Relaxed structures: Sr2AlNbO6

In Sr2AlNbO6, one Nb atom in 4 was replaced by Na or Bi. All runs used one cell of 40 atoms, in which the atoms and the lattice relaxed.

Na substituting for Nb in Sr2AlNbO6 (Fm-3m), 1 in 4, spin-polarized, relaxed in r2SCAN (our DFT code):
{"group": "Pm-3m", "cell": {"a": 7.843}, "sites": [["Al", "1a", 0, 0, 0], ["Al", "3c", 0, 0.5, 0.5], ["Na", "1b", 0.5, 0.5, 0.5], ["Nb", "3d", 0, 0, 0.5], ["O", "6e", 0, 0, 0.2466], ["O", "6f", 0.2281, 0.5, 0.5], ["O", "12h", 0, 0.2528, 0.5], ["Sr", "8g", 0.2571, 0.2571, 0.2571]]}

Na substituting for Nb in Sr2AlNbO6 (Fm-3m), 1 in 4, spin-polarized, relaxed in PBEsol (our DFT code) (doubtful):
{"group": "Pm-3m", "cell": {"a": 7.82}, "sites": [["Al", "1a", 0, 0, 0], ["Al", "3c", 0, 0.5, 0.5], ["Na", "1b", 0.5, 0.5, 0.5], ["Nb", "3d", 0, 0, 0.5], ["O", "6e", 0, 0, 0.2465], ["O", "6f", 0.2286, 0.5, 0.5], ["O", "12h", 0, 0.2527, 0.5], ["Sr", "8g", 0.2591, 0.2591, 0.2591]]}

Na substituting for Nb in Sr2AlNbO6 (Fm-3m), 1 in 4, spin-polarized, relaxed in BEEF-vdW (VASP):
{"group": "Pm-3m", "cell": {"a": 7.942}, "sites": [["Al", "1a", 0, 0, 0], ["Al", "3c", 0, 0.5, 0.5], ["Na", "1b", 0.5, 0.5, 0.5], ["Nb", "3d", 0, 0, 0.5], ["O", "6e", 0, 0, 0.2468], ["O", "6f", 0.2265, 0.5, 0.5], ["O", "12h", 0, 0.2515, 0.5], ["Sr", "8g", 0.2585, 0.2585, 0.2585]]}

Na substituting for Nb in Sr2AlNbO6 (Fm-3m), 1 in 4, spin-polarized, relaxed in r2SCAN+rVV10 (our DFT code):
{"group": "Pm-3m", "cell": {"a": 7.818}, "sites": [["Al", "1a", 0, 0, 0], ["Al", "3c", 0, 0.5, 0.5], ["Na", "1b", 0.5, 0.5, 0.5], ["Nb", "3d", 0, 0, 0.5], ["O", "6e", 0, 0, 0.2463], ["O", "6f", 0.2288, 0.5, 0.5], ["O", "12h", 0, 0.2532, 0.5], ["Sr", "8g", 0.2572, 0.2572, 0.2572]]}

Bi substituting for Nb in Sr2AlNbO6 (Fm-3m), 1 in 4, relaxed in r2SCAN (our DFT code):
{"group": "C2/m", "cell": {"a": 11.092, "b": 11.062, "c": 7.806, "beta": 90.03}, "sites": [["Al", "2c", 0, 0, 0.5], ["Al", "2d", 0, 0.5, 0.5], ["Al", "4e", 0.25, 0.25, 0], ["Bi", "2a", 0, 0, 0], ["Nb", "2b", 0, 0.5, 0], ["Nb", "4f", 0.25, 0.25, 0.5], ["O", "4i", 0.006, 0.5, 0.2549], ["O", "4i", 0.0263, 0, 0.2614], ["O", "8j", 0.1228, 0.3773, 0.5062], ["O", "8j", 0.1231, 0.1236, 0.521], ["O", "8j", 0.1268, 0.3734, 0.9938], ["O", "8j", 0.1305, 0.1309, 0.972], ["O", "8j", 0.2363, 0.2424, 0.2465], ["Sr", "4i", 0.2448, 0.5, 0.7485], ["Sr", "4i", 0.2463, 0.5, 0.2518], ["Sr", "8j", 0.0001, 0.2514, 0.2524]]}

Bi substituting for Nb in Sr2AlNbO6 (Fm-3m), 1 in 4, relaxed in PBEsol (our DFT code):
{"group": "C2/m", "cell": {"a": 11.074, "b": 11.028, "c": 7.78, "beta": 90.05}, "sites": [["Al", "2c", 0, 0, 0.5], ["Al", "2d", 0, 0.5, 0.5], ["Al", "4e", 0.25, 0.25, 0], ["Bi", "2a", 0, 0, 0], ["Nb", "2b", 0, 0.5, 0], ["Nb", "4f", 0.25, 0.25, 0.5], ["O", "4i", 0.0081, 0.5, 0.2549], ["O", "4i", 0.0331, 0, 0.2619], ["O", "8j", 0.1229, 0.3772, 0.5084], ["O", "8j", 0.1231, 0.1238, 0.5261], ["O", "8j", 0.1268, 0.3735, 0.9916], ["O", "8j", 0.1307, 0.1313, 0.9634], ["O", "8j", 0.2326, 0.2406, 0.2467], ["Sr", "4i", 0.2425, 0.5, 0.7484], ["Sr", "4i", 0.2456, 0.5, 0.2523], ["Sr", "8j", 0.0001, 0.2516, 0.2531]]}

Bi substituting for Nb in Sr2AlNbO6 (Fm-3m), 1 in 4, relaxed in BEEF-vdW (VASP):
{"group": "C2/m", "cell": {"a": 11.226, "b": 11.19, "c": 7.892, "beta": 90.04}, "sites": [["Al", "2c", 0, 0, 0.5], ["Al", "2d", 0, 0.5, 0.5], ["Al", "4e", 0.25, 0.25, 0], ["Bi", "2a", 0, 0, 0], ["Nb", "2b", 0, 0.5, 0], ["Nb", "4f", 0.25, 0.25, 0.5], ["O", "4i", 0.0061, 0.5, 0.2546], ["O", "4i", 0.0308, 0, 0.2625], ["O", "8j", 0.1231, 0.3771, 0.5064], ["O", "8j", 0.1234, 0.1241, 0.5241], ["O", "8j", 0.1265, 0.3738, 0.9937], ["O", "8j", 0.1309, 0.1316, 0.9663], ["O", "8j", 0.2346, 0.2407, 0.2472], ["Sr", "4i", 0.2431, 0.5, 0.748], ["Sr", "4i", 0.2456, 0.5, 0.2521], ["Sr", "8j", 0.0001, 0.2517, 0.253]]}

Bi substituting for Nb in Sr2AlNbO6 (Fm-3m), 1 in 4, relaxed in r2SCAN+rVV10 (our DFT code):
{"group": "C2/m", "cell": {"a": 11.063, "b": 11.031, "c": 7.784, "beta": 90.03}, "sites": [["Al", "2c", 0, 0, 0.5], ["Al", "2d", 0, 0.5, 0.5], ["Al", "4e", 0.25, 0.25, 0], ["Bi", "2a", 0, 0, 0], ["Nb", "2b", 0, 0.5, 0], ["Nb", "4f", 0.25, 0.25, 0.5], ["O", "4i", 0.0062, 0.5, 0.2551], ["O", "4i", 0.0265, 0, 0.2615], ["O", "8j", 0.1227, 0.3774, 0.5064], ["O", "8j", 0.123, 0.1235, 0.5212], ["O", "8j", 0.1269, 0.3733, 0.9936], ["O", "8j", 0.1305, 0.1309, 0.9718], ["O", "8j", 0.2361, 0.2424, 0.2462], ["Sr", "4i", 0.2447, 0.5, 0.7486], ["Sr", "4i", 0.2463, 0.5, 0.2519], ["Sr", "8j", 0.0002, 0.2514, 0.2523]]}
